Relaxed point defects in Cd3V2O8 (Pmc21)

Each is one defect in a periodic cell, named by the atoms that it adds and removes. Nearby atoms may have rearranged, and its site needn't be the most stable one. Unless it was free, the lattice is the bulk crystal's, which may come from another functional.

One interstitial Cd atom (Cd25O64V16, charge +2), loosely relaxed in r2SCAN:
105
Lattice="-6.904 0 9.8478 -6.904 0 -9.8478 -6.904 -10.7104 0" pbc="T T T"
V -6.97 -1.419 -8.228
O -10.345 -3.889 -7.883
O -8.295 -0.721 -7.537
O -5.642 -0.661 -7.418
Cd -12.173 -9.33 -6.449
Cd -8.694 -4.079 -6.433
O -10.364 -5.222 -5.24
O -8.841 -2.224 -5.214
O -8.999 -7.666 -5.118
O -11.878 -7.607 -5.134
O -13.915 -9.871 -4.983
Cd -13.883 -6.704 -5.008
O -6.846 -4.464 -4.982
Cd -6.813 -1.373 -5.014
V -10.316 -1.472 -4.683
V -10.419 -6.813 -4.631
V -13.756 -9.346 -3.254
V -13.941 -3.987 -3.253
V -6.928 -3.978 -3.25
O -10.313 -1.524 -2.961
O -3.425 -1.473 -3.013
O -13.833 -7.611 -2.871
O -10.42 -6.817 -2.913
O -6.869 -2.234 -2.867
O -12.335 -10.003 -2.708
O -8.317 -4.65 -2.617
O -5.693 -4.688 -2.371
O -14.941 -10.057 -2.28
O -12.753 -4.702 -2.284
Cd -15.648 -6.595 -1.581
Cd -8.642 -1.347 -1.574
Cd -12.059 -1.246 -1.644
Cd -5.099 -1.221 -1.562
Cd -12.094 -6.69 -1.506
Cd -8.707 -6.587 -1.548
O -18.858 -8.578 -0.28
O -15.997 -8.453 -0.304
O -11.95 -8.527 -0.281
O -9.06 -8.37 -0.257
O -8.842 -3.155 -0.291
O -11.704 -3.04 -0.325
O -4.813 -3.05 -0.277
O -3.443 -0.153 -0.344
O -10.396 -5.503 -0.227
O -10.408 -0.266 -0.154
Cd -13.981 -9.377 -0.12
Cd -7.121 -9.394 -0.103
O -6.938 -6.254 -0.071
Cd -13.704 -4.057 -0.14
Cd -6.775 -4.038 -0.149
O -13.773 -0.922 -0.086
O -13.962 -6.281 -0.048
O -6.824 -0.907 -0.043
V -10.46 -9.26 0.237
V -10.317 -3.891 0.233
V -3.411 -3.919 0.243
V -17.384 -9.274 0.259
V -13.735 -6.763 1.668
V -7.083 -6.743 1.658
V -6.972 -1.411 1.656
O -17.357 -9.2 1.98
O -10.454 -9.245 1.951
O -13.828 -8.508 2.038
O -7.055 -8.489 2.047
O -10.365 -3.535 1.987
O -13.786 -3.134 2.005
O -6.954 -3.128 2.008
Cd -10.496 -1.268 1.967
O -12.288 -6.081 2.135
O -8.419 -0.67 2.204
O -8.462 -6.031 2.263
O -5.826 -6.057 2.529
O -5.813 -0.711 2.629
O -14.889 -6.052 2.667
Cd -8.77 -9.479 3.375
Cd -15.587 -9.381 3.372
Cd -12.078 -9.42 3.423
Cd -12.032 -4.247 3.374
Cd -8.689 -4.161 3.415
Cd -5.111 -4.128 3.391
O -17.299 -10.669 4.369
O -10.394 -10.576 4.598
O -8.97 -7.612 4.612
O -11.895 -7.542 4.598
O -10.364 -5.195 4.616
O -11.733 -2.332 4.565
O -8.859 -2.244 4.569
O -4.835 -2.32 4.67
Cd -6.815 -1.355 4.834
O -13.909 -9.845 4.881
Cd -13.932 -6.687 4.874
O -6.887 -4.487 4.87
V -10.323 -1.501 5.132
V -10.414 -6.82 5.151
V -13.751 -9.335 6.607
O -10.419 -6.927 6.863
O -13.798 -7.599 6.986
O -6.966 -2.243 6.958
O -12.328 -10.004 7.153
O -8.456 -4.636 7.153
O -14.945 -10.04 7.562
Cd -12.051 -6.694 8.327
Cd -8.704 -1.334 8.32
O -10.398 -5.528 9.527
O -8.83 -3.17 9.582

One interstitial V atom (Cd24O64V17, charge +5), loosely relaxed in r2SCAN:
105
Lattice="-6.904 0 9.8478 -6.904 0 -9.8478 -6.904 -10.7104 0" pbc="T T T"
V -6.69 -1.41 -7.973
O -10.351 -3.959 -7.8
Cd -10.546 -6.754 -7.733
O -7.683 -0.719 -6.803
Cd -8.608 -4.133 -6.386
V -11.924 -10.631 -5.927
O -10.384 -10.198 -5.422
O -11.636 -7.587 -5.344
O -10.342 -5.239 -5.323
O -13.254 -9.704 -5.167
O -8.813 -7.598 -5.201
Cd -13.648 -6.744 -5.107
O -9.161 -2.408 -5.126
O -6.808 -4.451 -4.992
O -5.004 -1.367 -4.984
V -10.294 -6.82 -4.642
V -10.485 -1.412 -4.649
Cd -7.414 -1.3 -4.54
V -13.593 -9.383 -3.354
V -6.92 -4.078 -3.21
V -13.99 -4.043 -3.194
O -14.975 -10.321 -3.084
O -7.256 -7.851 -2.871
O -13.744 -7.723 -2.863
O -10.415 -6.898 -2.935
O -10.451 -1.346 -2.927
O -3.63 -1.9 -2.787
O -6.94 -2.374 -2.667
O -8.276 -4.832 -2.633
O -12.406 -10.132 -2.471
O -5.615 -4.825 -2.501
O -12.736 -4.696 -2.284
Cd -15.588 -6.738 -1.616
Cd -12.138 -1.373 -1.562
Cd -12.023 -6.653 -1.48
Cd -8.77 -1.268 -1.476
Cd -8.824 -6.599 -1.411
Cd -5.231 -1.395 -1.322
O -15.759 -8.729 -0.587
O -8.885 -8.673 -0.555
O -18.652 -8.559 -0.443
O -3.436 -0.33 -0.365
O -11.735 -8.549 -0.322
O -10.453 -5.481 -0.162
O -15.772 -3.362 -0.193
O -4.88 -3.309 -0.213
O -8.934 -3.157 -0.247
O -11.826 -3.027 -0.158
O -10.44 -0.292 -0.221
Cd -13.715 -9.381 -0.094
O -13.864 -6.369 -0.09
O -6.946 -6.263 -0.108
O -17.279 -5.777 -0.057
Cd -13.711 -4.122 -0.06
Cd -6.847 -9.375 -0.034
Cd -6.952 -4.023 0.022
O -7.048 -0.882 0.013
V -10.299 -9.392 0.139
V -17.221 -9.349 0.122
V -3.44 -4.072 0.341
O -14.012 -0.926 0.281
V -10.385 -3.861 0.366
V -13.866 -6.758 1.644
V -7.049 -6.7 1.622
O -10.217 -9.279 1.844
O -17.134 -8.938 1.817
V -6.87 -1.348 1.758
O -13.744 -8.482 2.037
O -7.101 -8.402 1.959
O -10.364 -3.689 2.096
O -6.879 -3.076 2.146
O -13.643 -3.098 2.156
O -15.302 -6.098 2.296
O -8.345 -5.933 2.296
O -5.449 -0.657 2.253
O -12.046 -0.535 2.29
O -12.625 -5.955 2.377
O -5.677 -5.997 2.424
O -8.052 -0.667 2.769
Cd -11.92 -9.434 3.315
Cd -15.487 -9.309 3.259
Cd -8.649 -9.388 3.357
Cd -11.937 -4.177 3.518
Cd -8.682 -4.048 3.48
Cd -5.154 -4.001 3.489
O -10.3 -10.563 4.524
O -11.725 -7.576 4.533
O -8.784 -7.595 4.654
O -10.297 -5.187 4.689
O -5.057 -2.163 4.715
O -9.118 -2.113 4.849
O -6.941 -4.499 4.905
Cd -7.011 -1.339 4.865
O -13.688 -9.8 4.992
Cd -13.701 -6.751 4.997
V -10.281 -6.837 5.158
V -10.08 -1.056 5.703
O -15.862 -10.537 6.508
V -14.336 -9.504 6.564
O -10.396 -6.996 6.859
O -7.107 -2.296 7.056
O -8.458 -4.762 7.238
O -13.418 -10.328 7.72
Cd -12.009 -6.669 8.343
Cd -8.702 -1.462 8.498

One interstitial V atom (Cd24O64V17, charge +4, atomic moments summing to 0.9 μB), loosely relaxed in r2SCAN:
105
Lattice="-6.904 0 9.8478 -6.904 0 -9.8478 -6.904 -10.7104 0" pbc="T T T"
V -6.69 -1.309 -7.986
Cd -10.546 -6.768 -7.824
O -10.344 -3.927 -7.773
O -7.926 -0.748 -7.013
Cd -8.639 -4.14 -6.344
V -11.732 -9.928 -6.045
O -11.688 -7.986 -5.49
O -10.511 -5.49 -5.419
O -8.777 -7.577 -5.243
O -13.457 -9.732 -5.095
Cd -13.629 -6.797 -5.11
O -4.887 -1.012 -5.085
O -6.8 -4.475 -4.988
O -9.012 -2.402 -5.043
Cd -7.126 -1.277 -4.773
V -10.338 -7.049 -4.746
V -10.417 -1.461 -4.631
V -13.728 -9.358 -3.308
V -13.955 -4.081 -3.188
V -7.047 -4.059 -3.234
O -10.472 -7.063 -3.056
O -15.109 -10.189 -2.856
O -7.248 -7.834 -2.909
O -10.477 -1.409 -2.913
O -13.782 -7.654 -2.85
O -8.461 -4.785 -2.762
O -6.987 -2.34 -2.78
O -3.595 -1.764 -2.835
O -12.51 -10.088 -2.435
O -5.839 -4.814 -2.343
O -12.674 -4.732 -2.328
Cd -8.795 -6.647 -1.554
Cd -15.598 -6.753 -1.544
Cd -12.024 -6.676 -1.5
Cd -12.152 -1.382 -1.523
Cd -8.761 -1.291 -1.522
Cd -5.212 -1.362 -1.414
O -8.896 -8.645 -0.519
O -11.759 -8.524 -0.29
O -10.38 -5.558 -0.267
O -8.88 -3.191 -0.303
O -3.456 -0.287 -0.31
O -15.836 -8.608 -0.17
O -18.657 -8.521 -0.244
O -15.762 -3.318 -0.18
O -4.835 -3.229 -0.211
O -11.751 -3.11 -0.227
O -10.431 -0.263 -0.173
Cd -13.735 -9.414 -0.133
O -6.976 -6.291 -0.102
O -17.309 -5.729 -0.057
Cd -6.885 -4.052 -0.058
Cd -6.882 -9.429 -0.034
O -13.84 -6.297 -0.049
Cd -13.699 -4.043 -0.005
O -7.013 -0.913 -0.038
V -10.313 -9.356 0.184
O -13.909 -0.973 0.157
V -10.32 -3.941 0.291
V -17.296 -9.384 0.359
V -3.426 -4.022 0.357
V -7.066 -6.729 1.629
V -13.893 -6.759 1.662
V -6.846 -1.396 1.705
O -10.227 -9.229 1.893
O -13.763 -8.487 2.01
O -7.108 -8.424 1.971
O -10.319 -3.807 2.016
O -17.407 -9.09 2.147
O -6.867 -3.131 2.092
O -13.526 -3.024 2.201
O -15.345 -6.09 2.293
O -5.45 -0.686 2.252
O -12.258 -0.29 2.345
O -5.675 -6.063 2.446
O -8.332 -5.966 2.355
O -12.688 -6.006 2.506
O -8.071 -0.717 2.64
Cd -15.383 -9.374 3.269
Cd -11.893 -9.498 3.355
Cd -8.638 -9.401 3.407
Cd -5.203 -4.019 3.45
Cd -11.932 -4.131 3.456
Cd -8.694 -4.041 3.492
O -10.267 -10.598 4.579
O -17.025 -10.085 4.595
O -11.69 -7.628 4.582
O -8.809 -7.578 4.699
O -10.35 -5.184 4.692
O -4.991 -2.198 4.689
O -9.12 -2.106 4.734
O -13.633 -9.85 4.929
O -6.94 -4.552 4.903
Cd -7.003 -1.393 4.898
Cd -13.648 -6.746 4.978
V -10.291 -6.823 5.204
V -10.155 -1.02 5.531
V -14.225 -9.539 6.548
O -15.659 -10.558 6.609
O -10.41 -6.968 6.924
O -7.061 -2.338 7.052
O -8.413 -4.786 7.29
O -13.185 -10.225 7.693
Cd -12.056 -6.716 8.344
Cd -8.727 -1.415 8.442

O in place of one Cd atom (Cd23O65V16, charge -2), loosely relaxed in r2SCAN:
104
Lattice="-6.904 0 9.8478 -6.904 0 -9.8478 -6.904 -10.7104 0" pbc="T T T"
V -6.999 -1.399 -8.185
O -10.317 -3.823 -7.889
O -8.435 -0.759 -7.634
O -5.791 -0.684 -7.232
O -13.757 -8.223 -7.064
Cd -8.66 -4.042 -6.455
Cd -12.014 -9.451 -6.408
O -11.755 -7.594 -5.165
O -8.92 -7.646 -5.184
Cd -13.858 -6.854 -5.179
O -10.315 -5.203 -5.245
O -11.679 -2.351 -5.189
O -8.799 -2.226 -5.166
Cd -6.752 -1.365 -5.074
O -6.811 -4.449 -5.004
O -13.929 -9.902 -4.875
V -10.282 -1.469 -4.665
V -10.332 -6.808 -4.647
V -13.864 -4.021 -3.301
V -6.967 -3.944 -3.273
V -13.698 -9.361 -3.203
O -13.755 -7.606 -2.921
O -6.945 -7.565 -2.95
O -10.354 -6.889 -2.922
O -6.86 -2.204 -2.891
O -3.329 -1.591 -2.925
O -10.31 -1.474 -2.947
O -8.428 -4.552 -2.771
O -12.258 -10.025 -2.687
O -8.297 -10.009 -2.545
O -12.616 -4.684 -2.389
O -5.808 -4.718 -2.342
O -14.873 -10.031 -2.185
Cd -8.636 -6.502 -1.63
Cd -5.075 -1.261 -1.587
Cd -15.609 -6.582 -1.546
Cd -12.045 -6.647 -1.528
Cd -8.63 -1.342 -1.503
Cd -11.949 -1.058 -1.436
O -11.61 -3.038 -0.37
O -18.658 -8.5 -0.253
O -11.892 -8.546 -0.319
O -9.021 -8.301 -0.26
O -10.367 -5.513 -0.317
O -8.735 -3.2 -0.284
O -4.817 -3.054 -0.28
O -3.447 -0.151 -0.287
O -10.221 -0.123 -0.302
O -15.829 -8.314 -0.191
O -7.011 -6.264 -0.176
Cd -13.649 -3.884 -0.185
Cd -13.945 -9.417 -0.052
O -13.821 -6.155 -0.068
O -13.72 -1.174 -0.066
Cd -6.711 -4.127 0.038
O -6.766 -0.914 -0.03
V -10.247 -3.901 0.222
V -3.397 -3.904 0.236
V -10.447 -9.262 0.279
V -17.251 -9.211 0.293
O -8.047 -8.524 0.823
V -7.097 -6.85 1.603
V -13.784 -6.719 1.647
V -6.954 -1.398 1.689
O -10.318 -3.772 1.939
O -17.273 -9.157 2.026
O -10.528 -9.177 1.972
O -13.802 -8.458 2.041
O -5.74 -5.94 2.118
O -13.81 -3.142 2.075
O -6.915 -3.121 2.1
O -8.367 -0.7 2.215
O -12.417 -6.057 2.333
O -8.377 -6.006 2.261
O -15.047 -6.031 2.507
O -5.757 -0.692 2.641
Cd -8.676 -9.473 3.244
Cd -11.992 -4.094 3.337
Cd -15.597 -9.493 3.383
Cd -5.104 -4.199 3.357
Cd -8.666 -4.11 3.402
Cd -12.069 -9.426 3.493
O -17.244 -10.595 4.646
O -10.334 -10.585 4.573
O -9.031 -7.659 4.648
O -10.351 -5.19 4.617
O -8.785 -2.231 4.62
O -11.873 -7.559 4.653
O -11.668 -2.328 4.684
O -13.887 -9.837 4.84
Cd -13.869 -6.661 4.774
O -6.855 -4.598 4.828
Cd -6.745 -1.346 4.853
V -10.408 -6.802 5.196
V -10.247 -1.494 5.207
V -13.873 -9.316 6.591
O -10.419 -6.879 6.915
O -6.923 -2.293 6.918
O -12.496 -10.04 7.186
O -8.345 -4.689 7.185
Cd -12.115 -6.749 8.347
Cd -8.599 -1.19 8.401
O -10.391 -5.507 9.527
O -8.842 -3.164 9.528

O in place of one Cd atom (Cd23O65V16, charge -4), loosely relaxed in r2SCAN:
104
Lattice="-6.904 0 9.8478 -6.904 0 -9.8478 -6.904 -10.7104 0" pbc="T T T"
V -6.933 -1.362 -8.209
O -10.491 -3.858 -7.92
O -8.312 -0.671 -7.597
Cd -8.698 -3.974 -6.56
Cd -15.638 -9.655 -6.231
Cd -11.92 -9.773 -6.07
O -13.778 -9.082 -5.299
O -11.478 -7.605 -5.301
O -8.692 -7.506 -5.212
O -10.266 -5.149 -5.236
O -8.989 -2.282 -5.234
Cd -13.691 -6.926 -5.112
O -6.914 -4.317 -5.122
O -11.774 -2.464 -5.056
V -10.175 -6.761 -4.669
V -10.353 -1.533 -4.629
O -15.251 -10.486 -3.815
O -12.373 -10.454 -3.558
V -13.861 -9.635 -3.392
V -6.929 -3.959 -3.343
V -13.734 -4.098 -3.236
O -13.804 -7.796 -2.904
O -10.281 -6.952 -2.943
O -3.336 -1.686 -2.929
O -10.36 -1.621 -2.891
O -6.85 -7.619 -2.764
O -5.624 -4.852 -2.78
O -8.267 -4.771 -2.749
O -12.367 -4.805 -2.595
O -6.883 -2.43 -2.506
O -14.979 -4.767 -2.324
Cd -12.068 -6.85 -1.663
Cd -8.64 -1.1 -1.669
Cd -5.159 -1.099 -1.74
O -14.086 -10.189 -1.628
Cd -15.466 -6.869 -1.628
Cd -8.679 -6.543 -1.478
Cd -12.001 -1.255 -1.502
O -4.774 -3.249 -0.516
O -8.966 -3.032 -0.379
O -3.496 -0.169 -0.382
O -18.785 -8.47 -0.256
O -9.043 -8.427 -0.342
O -17.152 -5.615 -0.309
O -10.387 -5.493 -0.33
Cd -6.891 -3.735 -0.251
O -11.845 -3.13 -0.307
O -10.365 -0.118 -0.308
Cd -7.014 -9.369 -0.158
O -11.875 -8.535 -0.205
Cd -13.81 -4.089 -0.168
O -15.92 -8.416 -0.096
O -13.724 -6.306 -0.087
O -6.878 -6.01 -0.111
O -13.789 -0.879 -0.119
V -3.427 -3.989 0.21
V -10.364 -3.875 0.206
O -6.448 -1.231 0.184
Cd -13.918 -9.524 0.325
V -10.405 -9.288 0.274
V -17.356 -9.25 0.359
V -7.112 -6.641 1.587
V -13.805 -6.67 1.663
O -7.189 -8.341 1.777
V -6.952 -1.45 1.802
O -10.36 -3.747 1.918
O -10.357 -9.275 1.992
O -13.826 -3.117 1.956
O -8.316 -0.451 1.981
O -17.406 -9.212 2.075
O -7.042 -3.184 2.147
O -13.797 -8.394 2.192
O -8.522 -5.961 2.152
O -15.176 -5.931 2.243
O -12.512 -0.652 2.335
O -12.527 -5.928 2.429
O -5.878 -6.083 2.62
O -5.812 -0.752 2.843
Cd -12.076 -3.895 3.316
Cd -15.57 -9.376 3.372
Cd -12.04 -9.391 3.431
Cd -8.74 -4.16 3.437
Cd -5.159 -4.181 3.449
O -9.061 -7.469 4.503
O -11.505 -2.189 4.529
O -10.58 -10.661 4.562
O -10.459 -5.091 4.644
O -8.691 -2.254 4.626
O -16.924 -10.543 4.701
O -11.863 -7.564 4.676
O -13.849 -9.806 4.914
O -6.977 -4.667 4.923
Cd -13.715 -6.508 5.009
Cd -6.727 -1.316 4.967
V -10.411 -6.723 5.17
V -10.155 -1.479 5.198
V -13.734 -9.327 6.627
O -10.318 -6.89 6.894
O -6.835 -2.357 7.026
O -12.349 -10.038 7.224
O -14.972 -10.068 7.493
Cd -11.971 -6.587 8.373
Cd -8.676 -1.338 8.368
O -8.875 -3.138 9.643

O in place of one Cd atom (Cd23O65V16, charge -1, atomic moments summing to 0.9 μB), loosely relaxed in r2SCAN:
104
Lattice="-6.904 0 9.8478 -6.904 0 -9.8478 -6.904 -10.7104 0" pbc="T T T"
V -7.018 -1.393 -8.182
O -10.304 -3.836 -7.891
O -8.464 -0.762 -7.64
O -13.833 -8.305 -7.244
O -5.823 -0.676 -7.208
Cd -12.03 -9.454 -6.408
Cd -8.66 -4.03 -6.441
O -8.98 -7.667 -5.173
O -11.824 -7.591 -5.185
Cd -13.901 -6.852 -5.194
O -10.326 -5.221 -5.235
O -11.681 -2.346 -5.163
O -8.8 -2.199 -5.161
Cd -6.729 -1.375 -5.078
O -6.796 -4.44 -4.999
O -13.898 -9.891 -4.87
V -10.385 -6.823 -4.643
V -10.287 -1.468 -4.636
V -13.866 -4.022 -3.299
V -6.971 -3.925 -3.278
V -13.688 -9.343 -3.185
O -13.771 -7.595 -2.902
O -6.97 -7.551 -2.928
O -10.381 -6.914 -2.914
O -6.861 -2.187 -2.894
O -3.332 -1.593 -2.925
O -10.319 -1.488 -2.922
O -8.451 -4.505 -2.801
O -12.246 -9.982 -2.652
O -8.305 -9.995 -2.473
O -12.648 -4.692 -2.351
O -5.842 -4.709 -2.313
O -14.868 -10.028 -2.18
Cd -8.628 -6.417 -1.67
Cd -15.613 -6.561 -1.563
Cd -5.095 -1.268 -1.62
Cd -12.059 -6.652 -1.512
Cd -8.637 -1.327 -1.485
Cd -11.96 -1.055 -1.425
O -11.597 -3.042 -0.357
O -11.912 -8.576 -0.262
O -10.346 -5.531 -0.333
O -8.727 -3.205 -0.299
O -4.789 -3.027 -0.278
O -3.455 -0.178 -0.28
O -10.243 -0.095 -0.3
O -18.75 -8.496 -0.205
O -15.895 -8.289 -0.206
O -9.007 -8.265 -0.247
O -6.974 -6.247 -0.163
Cd -13.627 -3.903 -0.163
O -13.845 -6.175 -0.058
O -13.729 -1.127 -0.053
Cd -14.025 -9.412 -0.031
Cd -6.693 -4.081 -0.008
O -6.759 -0.902 -0.021
V -10.233 -3.912 0.218
V -3.384 -3.904 0.231
V -10.49 -9.325 0.294
V -17.305 -9.19 0.301
O -7.961 -8.685 0.497
V -6.959 -6.813 1.594
V -13.74 -6.717 1.66
V -6.943 -1.39 1.699
O -10.291 -3.798 1.933
O -10.461 -9.216 1.976
O -17.288 -9.148 2.03
O -13.782 -8.459 2.05
O -13.811 -3.138 2.069
O -6.889 -3.12 2.093
O -12.329 -6.066 2.249
O -5.631 -5.979 2.186
O -8.364 -0.707 2.216
O -8.264 -6.007 2.253
O -14.948 -6.022 2.605
O -5.756 -0.673 2.661
Cd -11.989 -4.109 3.317
Cd -8.687 -9.565 3.379
Cd -15.608 -9.504 3.385
Cd -5.089 -4.159 3.374
Cd -8.639 -4.1 3.389
Cd -12.078 -9.408 3.499
O -17.253 -10.609 4.645
O -10.373 -10.572 4.617
O -9.039 -7.67 4.607
O -11.902 -7.523 4.624
O -10.329 -5.19 4.585
O -8.767 -2.226 4.622
O -11.653 -2.353 4.678
Cd -13.925 -6.662 4.79
O -6.839 -4.602 4.83
O -13.912 -9.821 4.87
Cd -6.739 -1.322 4.872
V -10.417 -6.796 5.157
V -10.24 -1.508 5.202
V -13.894 -9.309 6.621
O -10.414 -6.875 6.874
O -6.911 -2.29 6.93
O -8.367 -4.674 7.148
O -12.509 -10.022 7.204
Cd -12.095 -6.759 8.317
Cd -8.568 -1.253 8.354
O -10.405 -5.5 9.507
O -8.818 -3.18 9.527

O in place of one Cd atom (Cd23O65V16, charge -3, atomic moments summing to 0.9 μB), loosely relaxed in r2SCAN:
104
Lattice="-6.904 0 9.8478 -6.904 0 -9.8478 -6.904 -10.7104 0" pbc="T T T"
V -6.9 -1.393 -8.208
O -10.459 -3.891 -7.892
O -8.259 -0.651 -7.617
Cd -8.671 -4.03 -6.53
Cd -15.617 -9.647 -6.271
Cd -11.921 -9.747 -6.188
O -11.522 -7.623 -5.32
O -9.026 -2.29 -5.295
O -13.697 -9.149 -5.169
O -8.708 -7.533 -5.235
O -10.271 -5.176 -5.232
Cd -13.68 -6.882 -5.111
O -6.911 -4.373 -5.058
O -11.808 -2.447 -5.075
V -10.193 -6.795 -4.695
V -10.368 -1.536 -4.661
O -14.924 -10.541 -4.156
V -13.701 -4.047 -3.254
V -6.881 -3.956 -3.289
V -13.795 -9.456 -3.249
O -10.27 -6.964 -2.971
O -12.323 -10.173 -2.928
O -13.745 -7.631 -2.913
O -3.314 -1.691 -2.914
O -10.288 -1.569 -2.921
O -5.561 -4.787 -2.678
O -12.319 -4.748 -2.655
O -8.202 -4.736 -2.61
O -6.855 -2.376 -2.548
O -14.928 -4.708 -2.3
O -14.77 -9.885 -1.851
Cd -15.488 -6.774 -1.597
Cd -12.007 -6.753 -1.622
Cd -8.614 -1.216 -1.582
Cd -5.073 -1.248 -1.618
Cd -8.662 -6.602 -1.518
Cd -11.953 -1.238 -1.526
O -4.872 -3.163 -0.358
O -11.888 -8.576 -0.28
O -9.034 -8.425 -0.314
O -10.395 -5.531 -0.338
O -11.843 -3.144 -0.333
O -8.972 -3.083 -0.332
O -3.433 -0.196 -0.336
O -10.333 -0.101 -0.282
O -18.817 -8.494 -0.239
Cd -13.84 -4.063 -0.161
Cd -6.933 -3.891 -0.233
Cd -7.037 -9.41 -0.089
O -15.954 -8.314 -0.054
O -13.716 -6.29 -0.077
O -6.875 -6.132 -0.105
O -13.74 -0.919 -0.118
O -6.732 -0.97 0.031
Cd -13.93 -9.422 0.099
V -3.464 -3.95 0.24
V -10.392 -3.914 0.213
V -10.408 -9.301 0.257
V -17.355 -9.228 0.358
V -7.113 -6.698 1.606
V -13.848 -6.711 1.663
V -7.015 -1.42 1.719
O -7.175 -8.403 1.892
O -10.409 -3.807 1.925
O -10.37 -9.256 1.971
O -7.018 -3.163 2.031
O -13.827 -3.148 1.971
O -17.378 -9.205 2.075
O -13.834 -8.454 2.118
O -8.517 -5.986 2.139
O -15.224 -5.978 2.236
O -8.415 -0.633 2.179
O -12.462 -0.707 2.333
O -12.595 -5.992 2.501
O -5.894 -6.083 2.622
O -5.82 -0.744 2.705
Cd -15.578 -9.425 3.391
Cd -12.055 -9.419 3.386
Cd -5.149 -4.178 3.443
Cd -8.726 -4.149 3.388
Cd -12.087 -3.94 3.354
O -10.56 -10.656 4.547
O -8.979 -7.517 4.506
O -10.423 -5.149 4.615
O -8.733 -2.283 4.621
O -11.568 -2.236 4.612
O -17.028 -10.567 4.726
O -11.808 -7.618 4.662
O -13.851 -9.829 4.902
Cd -13.691 -6.565 4.921
O -6.979 -4.616 4.901
Cd -6.77 -1.33 4.878
V -10.362 -6.774 5.147
V -10.189 -1.515 5.209
V -13.678 -9.326 6.612
O -10.286 -6.905 6.872
O -13.708 -7.601 7.016
O -6.807 -2.305 6.996
O -12.274 -10.019 7.171
O -14.889 -10.036 7.548
Cd -11.966 -6.642 8.336
Cd -8.613 -1.332 8.337
O -10.312 -5.552 9.505
O -8.922 -3.108 9.647

O in place of one Cd atom (Cd23O65V16, charge +1, atomic moments summing to 0.9 μB), loosely relaxed in r2SCAN:
104
Lattice="-6.904 0 9.8478 -6.904 0 -9.8478 -6.904 -10.7104 0" pbc="T T T"
V -7.059 -1.393 -8.149
O -10.472 -3.884 -7.877
O -8.495 -0.719 -7.641
O -5.866 -0.676 -7.163
Cd -8.75 -4.086 -6.464
Cd -11.942 -9.577 -6.282
O -11.745 -7.693 -5.18
O -8.847 -7.573 -5.241
O -10.384 -5.246 -5.241
O -8.837 -2.208 -5.179
O -11.716 -2.402 -5.138
Cd -13.733 -6.723 -5.002
O -6.926 -4.436 -5.015
Cd -6.783 -1.363 -5.028
O -13.89 -9.818 -4.949
V -10.31 -6.852 -4.675
V -10.33 -1.521 -4.621
V -13.674 -3.967 -3.273
V -6.868 -3.936 -3.287
V -13.65 -9.322 -3.226
O -10.287 -6.958 -2.951
O -13.677 -7.588 -2.864
O -6.817 -2.196 -2.869
O -3.28 -1.592 -2.893
O -10.319 -1.548 -2.902
O -12.228 -10.026 -2.733
O -12.285 -4.692 -2.725
O -5.567 -4.7 -2.578
O -8.211 -4.561 -2.516
O -8.229 -9.982 -2.417
O -14.892 -4.641 -2.329
O -14.837 -9.994 -2.228
Cd -8.585 -6.557 -1.641
Cd -5.059 -1.247 -1.593
Cd -15.524 -6.592 -1.491
Cd -11.974 -6.578 -1.54
Cd -8.641 -1.256 -1.511
Cd -11.989 -1.165 -1.441
O -11.782 -3.179 -0.389
O -11.846 -8.525 -0.278
O -18.646 -8.392 -0.284
O -10.293 -5.542 -0.337
O -8.92 -3.061 -0.264
O -4.899 -3.084 -0.328
O -10.315 -0.083 -0.316
O -3.455 -0.146 -0.277
O -15.821 -8.336 -0.159
Cd -6.905 -3.896 -0.186
Cd -13.911 -9.401 -0.05
O -8.93 -8.282 -0.102
O -6.838 -6.104 -0.143
Cd -13.837 -3.941 -0.1
O -13.694 -6.195 -0.045
O -13.736 -1.143 -0.025
O -6.772 -0.902 -0.014
V -10.35 -3.919 0.217
V -3.488 -3.9 0.246
V -10.448 -9.291 0.319
V -17.277 -9.174 0.295
O -7.728 -8.975 0.4
V -7.144 -6.687 1.492
V -13.887 -6.725 1.67
V -7.006 -1.394 1.702
O -7.481 -8.536 1.766
O -10.432 -3.801 1.932
O -10.496 -9.246 2.007
O -17.35 -9.145 2.032
O -8.471 -5.887 2.029
O -6.972 -3.138 2.04
O -13.863 -8.474 2.063
O -13.902 -3.126 2.11
O -8.432 -0.685 2.186
O -15.266 -6.016 2.26
O -5.938 -6.251 2.572
O -12.653 -6.061 2.599
O -5.838 -0.708 2.713
Cd -15.588 -9.468 3.367
Cd -5.2 -4.185 3.381
Cd -12.055 -4.052 3.378
Cd -8.718 -4.056 3.362
Cd -8.82 -9.622 3.507
Cd -12.132 -9.41 3.471
O -8.838 -7.575 4.479
O -10.327 -5.191 4.573
O -8.766 -2.22 4.644
O -17.149 -10.579 4.698
O -10.467 -10.61 4.679
O -11.728 -7.615 4.694
O -11.662 -2.296 4.723
Cd -13.732 -6.669 4.8
O -6.962 -4.507 4.845
O -13.899 -9.791 4.908
Cd -6.744 -1.308 4.895
V -10.264 -6.802 5.128
V -10.216 -1.494 5.236
V -13.82 -9.305 6.655
O -10.195 -6.874 6.843
O -13.774 -7.547 6.958
O -6.772 -2.236 6.982
O -12.442 -10.046 7.223
Cd -11.961 -6.661 8.225
Cd -8.566 -1.219 8.404
O -10.361 -5.494 9.491
O -8.955 -3.067 9.626
